Relaxed structures: R-3m RbLaO2(0001) on F-43m BAs(110)

8 cells of RbLaO2(0001) on 6 of BAs(110), with [1-100] along [1-10]; the film is strained by +4.9% and −3.7% in the plane and −0.2% along its normal. The learned potential PET-MAD placed the film on the substrate, for up to three pairs of terminations. DFT then relaxed up to 6 Å on each side of the interface, with the rest of the substrate held and the rest of the film rigid, and the same atoms of each slab alone.

The interface (84 As, 84 B, 24 La, 48 O and 24 Rb atoms), relaxed in r2SCAN+rVV10:
264
Lattice="6.7606 0 0 0 14.3414 0 0 0 57.6" pbc="T T F"
As 3.377 1.116 6.732
As 6.757 1.116 6.732
As 3.377 5.897 6.732
As 6.757 5.897 6.732
As 3.377 10.677 6.732
As 6.757 10.677 6.732
B 1.687 2.119 7.259
B 5.068 2.119 7.259
B 1.687 6.899 7.259
B 5.068 6.899 7.259
B 1.687 11.68 7.259
B 5.068 11.68 7.259
As 1.69 3.611 8.574
As 5.07 3.611 8.574
B 3.379 4.776 8.558
B 6.76 4.776 8.558
As 1.69 8.392 8.574
As 5.07 8.392 8.574
B 3.379 9.556 8.558
B 6.76 9.556 8.558
As 1.69 13.172 8.574
As 5.07 13.172 8.574
B 3.379 14.337 8.558
B 6.76 14.337 8.558
As 0.003 1.188 10.26
As 3.383 1.188 10.26
B 1.693 2.383 10.277
B 5.073 2.383 10.277
As 0.003 5.969 10.26
As 3.383 5.969 10.26
B 1.693 7.164 10.277
B 5.073 7.164 10.277
As 0.003 10.749 10.26
As 3.383 10.749 10.26
B 1.693 11.944 10.277
B 5.073 11.944 10.277
B 0 0 11.952
B 3.38 0 11.952
As 1.69 3.585 11.952
As 5.07 3.585 11.952
B 0 4.781 11.952
B 3.38 4.781 11.952
As 1.69 8.366 11.952
As 5.07 8.366 11.952
B 0 9.561 11.952
B 3.38 9.561 11.952
As 1.69 13.146 11.952
As 5.07 13.146 11.952
As 0 1.195 13.642
As 3.38 1.195 13.642
B 1.69 2.39 13.642
B 5.07 2.39 13.642
As 0 5.976 13.642
As 3.38 5.976 13.642
B 1.69 7.171 13.642
B 5.07 7.171 13.642
As 0 10.756 13.642
As 3.38 10.756 13.642
B 1.69 11.951 13.642
B 5.07 11.951 13.642
B 0 0 15.332
B 3.38 0 15.332
As 1.69 3.585 15.332
As 5.07 3.585 15.332
B 0 4.781 15.332
B 3.38 4.781 15.332
As 1.69 8.366 15.332
As 5.07 8.366 15.332
B 0 9.561 15.332
B 3.38 9.561 15.332
As 1.69 13.146 15.332
As 5.07 13.146 15.332
As 0 1.195 17.022
As 3.38 1.195 17.022
B 1.69 2.39 17.022
B 5.07 2.39 17.022
As 0 5.976 17.022
As 3.38 5.976 17.022
B 1.69 7.171 17.022
B 5.07 7.171 17.022
As 0 10.756 17.022
As 3.38 10.756 17.022
B 1.69 11.951 17.022
B 5.07 11.951 17.022
B 0 0 18.712
B 3.38 0 18.712
As 1.69 3.585 18.712
As 5.07 3.585 18.712
B 0 4.781 18.712
B 3.38 4.781 18.712
As 1.69 8.366 18.712
As 5.07 8.366 18.712
B 0 9.561 18.712
B 3.38 9.561 18.712
As 1.69 13.146 18.712
As 5.07 13.146 18.712
As 0 1.195 20.403
As 3.38 1.195 20.403
B 1.69 2.39 20.403
B 5.07 2.39 20.403
As 0 5.976 20.403
As 3.38 5.976 20.403
B 1.69 7.171 20.403
B 5.07 7.171 20.403
As 0 10.756 20.403
As 3.38 10.756 20.403
B 1.69 11.951 20.403
B 5.07 11.951 20.403
B 0 0 22.093
B 3.38 0 22.093
As 1.69 3.585 22.093
As 5.07 3.585 22.093
B 0 4.781 22.093
B 3.38 4.781 22.093
As 1.69 8.366 22.093
As 5.07 8.366 22.093
B 0 9.561 22.093
B 3.38 9.561 22.093
As 1.69 13.146 22.093
As 5.07 13.146 22.093
As 0 1.195 23.783
As 3.38 1.195 23.783
B 1.69 2.39 23.783
B 5.07 2.39 23.783
As 0 5.976 23.783
As 3.38 5.976 23.783
B 1.69 7.171 23.783
B 5.07 7.171 23.783
As 0 10.756 23.783
As 3.38 10.756 23.783
B 1.69 11.951 23.783
B 5.07 11.951 23.783
As 1.689 3.579 25.484
As 5.069 3.58 25.484
B 3.379 4.771 25.459
B 6.759 4.77 25.457
As 1.69 8.36 25.482
As 5.069 8.36 25.482
B 3.379 9.55 25.457
B 6.76 9.549 25.454
As 1.69 13.138 25.484
As 5.068 13.138 25.483
B 3.379 14.331 25.46
B 6.76 14.329 25.458
As 3.378 1.203 27.167
As 6.759 1.205 27.161
B 1.688 2.383 27.175
B 5.069 2.382 27.174
As 3.378 5.988 27.163
As 6.759 5.989 27.158
B 1.688 7.168 27.175
B 5.069 7.166 27.174
As 3.378 10.755 27.166
As 6.759 10.761 27.156
B 1.688 11.937 27.171
B 5.068 11.936 27.168
B 3.376 4.493 28.483
B 6.758 4.49 28.469
B 3.376 9.26 28.495
B 6.758 9.261 28.468
B 3.376 14.043 28.483
B 6.758 14.04 28.465
As 1.688 3.508 29.01
As 5.065 3.509 29.005
As 1.684 8.275 29.022
As 5.07 8.275 29.017
As 1.688 13.053 29.005
As 5.065 13.052 28.998
Rb 6.69 6.156 31.937
Rb 6.717 2.516 32.035
Rb 6.688 9.779 32.005
Rb 6.696 13.316 32.096
O 1.091 4.352 33.829
O 1.083 7.948 33.82
O 1.095 0.763 33.882
O 1.086 11.528 33.87
O 4.696 2.55 33.995
O 4.7 6.147 33.952
O 4.698 9.746 33.975
O 4.693 13.32 34.021
La 2.415 2.566 34.903
La 2.41 6.149 34.868
La 2.41 9.73 34.891
La 2.414 13.318 34.923
La 5.752 4.361 35.12
La 5.75 7.937 35.117
La 5.747 0.774 35.174
La 5.745 11.52 35.168
O 3.42 0.775 36.214
O 3.422 4.367 36.178
O 3.421 7.936 36.172
O 3.419 11.514 36.207
O 0.143 2.575 36.305
O 0.145 6.15 36.281
O 0.142 9.721 36.299
O 0.14 13.316 36.322
Rb 1.243 0.769 38.26
Rb 4.623 2.562 38.26
Rb 1.243 4.355 38.26
Rb 4.623 6.148 38.26
Rb 1.243 7.94 38.26
Rb 4.623 9.733 38.26
Rb 1.243 11.525 38.26
Rb 4.623 13.318 38.26
O 5.747 0.77 40.313
O 2.367 2.563 40.313
O 5.747 4.355 40.313
O 2.367 6.148 40.313
O 5.747 7.941 40.313
O 2.367 9.733 40.313
O 5.747 11.526 40.313
O 2.367 13.319 40.313
La 3.496 0.769 41.499
La 0.116 2.562 41.499
La 3.496 4.355 41.499
La 0.116 6.148 41.499
La 3.496 7.94 41.499
La 0.116 9.733 41.499
La 3.496 11.526 41.499
La 0.116 13.318 41.499
O 1.245 0.769 42.686
O 4.625 2.562 42.686
O 1.245 4.355 42.686
O 4.625 6.147 42.686
O 1.245 7.94 42.686
O 4.625 9.733 42.686
O 1.245 11.525 42.686
O 4.625 13.318 42.686
Rb 5.75 0.769 44.739
Rb 2.369 2.562 44.739
Rb 5.75 4.355 44.739
Rb 2.369 6.148 44.739
Rb 5.75 7.94 44.739
Rb 2.369 9.733 44.739
Rb 5.75 11.525 44.739
Rb 2.369 13.318 44.739
O 0.094 2.558 46.702
O 0.094 6.143 46.702
O 0.094 9.729 46.702
O 0.094 13.314 46.702
O 3.586 0.764 46.787
O 3.586 4.349 46.787
O 3.586 7.934 46.787
O 3.586 11.52 46.787
La 1.27 0.766 47.835
La 1.27 4.351 47.835
La 1.27 7.936 47.835
La 1.27 11.522 47.835
La 4.607 2.56 48.09
La 4.607 6.145 48.09
La 4.607 9.73 48.09
La 4.607 13.316 48.09
O 2.328 2.557 49.015
O 2.328 6.142 49.015
O 2.328 9.727 49.015
O 2.328 13.313 49.015
O 5.911 0.766 49.181
O 5.911 4.351 49.181
O 5.911 7.936 49.181
O 5.911 11.522 49.181
Rb 0.371 2.562 50.94
Rb 0.371 6.147 50.94
Rb 0.371 9.732 50.94
Rb 0.371 13.318 50.94

The strained slab of R-3m RbLaO2(0001) alone (24 La, 48 O and 24 Rb atoms), relaxed in r2SCAN+rVV10:
96
Lattice="6.7606 0 0 0 14.3414 0 0 0 32" pbc="T T F"
Rb 6.642 2.559 6.603
Rb 6.643 6.144 6.603
Rb 6.642 9.73 6.603
Rb 6.642 13.315 6.603
O 1.073 0.766 8.277
O 1.073 4.352 8.277
O 1.073 7.937 8.277
O 1.073 11.523 8.277
O 4.69 2.559 8.456
O 4.69 6.144 8.456
O 4.69 9.73 8.456
O 4.69 13.315 8.456
La 2.4 2.559 9.397
La 2.4 6.145 9.397
La 2.399 9.73 9.397
La 2.4 13.315 9.397
La 5.734 0.767 9.663
La 5.734 4.352 9.663
La 5.734 7.937 9.663
La 5.734 11.523 9.663
O 3.424 0.767 10.678
O 3.424 4.352 10.678
O 3.424 7.937 10.678
O 3.423 11.523 10.678
O 0.18 2.559 10.762
O 0.18 6.145 10.762
O 0.18 9.73 10.762
O 0.18 13.315 10.762
Rb 1.253 0.765 12.763
Rb 4.634 2.558 12.763
Rb 1.253 4.351 12.763
Rb 4.634 6.143 12.763
Rb 1.253 7.936 12.763
Rb 4.634 9.729 12.763
Rb 1.253 11.521 12.763
Rb 4.634 13.314 12.763
O 5.758 0.766 14.816
O 2.377 2.558 14.816
O 5.758 4.351 14.816
O 2.377 6.144 14.816
O 5.758 7.936 14.816
O 2.377 9.729 14.816
O 5.758 11.522 14.816
O 2.377 13.314 14.816
La 3.507 0.765 16.002
La 0.127 2.558 16.002
La 3.507 4.351 16.002
La 0.127 6.144 16.002
La 3.507 7.936 16.002
La 0.127 9.729 16.002
La 3.507 11.521 16.002
La 0.127 13.314 16.002
O 1.256 0.765 17.189
O 4.636 2.558 17.189
O 1.256 4.351 17.189
O 4.636 6.143 17.189
O 1.256 7.936 17.189
O 4.636 9.729 17.189
O 1.256 11.521 17.189
O 4.636 13.314 17.189
Rb 5.76 0.765 19.242
Rb 2.38 2.558 19.242
Rb 5.76 4.351 19.242
Rb 2.38 6.143 19.242
Rb 5.76 7.936 19.242
Rb 2.38 9.729 19.242
Rb 5.76 11.521 19.242
Rb 2.38 13.314 19.242
O 0.105 2.554 21.204
O 0.105 6.139 21.204
O 0.105 9.725 21.204
O 0.105 13.31 21.204
O 3.596 0.76 21.289
O 3.596 4.345 21.289
O 3.596 7.93 21.289
O 3.596 11.516 21.289
La 1.281 0.762 22.338
La 1.281 4.347 22.338
La 1.281 7.932 22.338
La 1.281 11.518 22.338
La 4.617 2.556 22.593
La 4.617 6.141 22.593
La 4.617 9.726 22.593
La 4.617 13.312 22.593
O 2.338 2.553 23.518
O 2.338 6.138 23.518
O 2.338 9.723 23.518
O 2.338 13.309 23.518
O 5.921 0.762 23.684
O 5.921 4.347 23.684
O 5.921 7.932 23.684
O 5.921 11.518 23.684
Rb 0.382 2.558 25.442
Rb 0.382 6.143 25.442
Rb 0.382 9.728 25.442
Rb 0.382 13.313 25.442
